Relaxed surfaces of CsTb7Cu12Ni4Sb2Si14 (P4/mmm)

Miller indices refer to the conventional cell with roughly a = 4.0 Å, c = 42.5 Å. A slab's termination, or an adsorbate's site, needn't be the most stable one. Unless it was free, the lattice is the bulk crystal's, which may come from another functional.

A (001) slab (1 Cs, 12 Cu, 4 Ni, 2 Sb, 14 Si and 7 Tb atoms), relaxed in r2SCAN with the first 33 atoms held:
40
Lattice="3.962 0 0 0 3.962 0 0 0 56.7053" pbc="T T F"
Si 0 0 13.526
Cu 1.981 0 14.836
Cu 0 1.981 14.836
Si 1.981 1.981 16.146
Tb 0 0 17.311
Si 1.981 1.981 18.495
Cu 1.981 0 19.789
Cu 0 1.981 19.789
Si 0 0 21.097
Tb 1.981 1.981 22.248
Si 0 0 23.487
Ni 1.981 0 24.629
Ni 0 1.981 24.629
Si 1.981 1.981 25.786
Tb 0 0 27.002
Si 1.981 1.981 28.218
Ni 1.981 0 29.375
Ni 0 1.981 29.375
Si 0 0 30.517
Tb 1.981 1.981 31.756
Si 0 0 32.907
Cu 1.981 0 34.215
Cu 0 1.981 34.215
Si 1.981 1.981 35.509
Tb 0 0 36.693
Si 1.981 1.981 37.859
Cu 1.981 0 39.169
Cu 0 1.981 39.169
Si 0 0 40.478
Tb 1.981 1.981 41.696
Si 0 0 42.821
Cu 1.981 0 44.102
Cu 0 1.981 44.102
Sb 1.981 1.981 8.169
Cu 1.981 0 9.906
Cu 0 1.981 9.906
Si 0 0 11.179
Tb 1.981 1.981 12.309
Sb 1.981 1.981 45.792
Cs 0 0 48.122
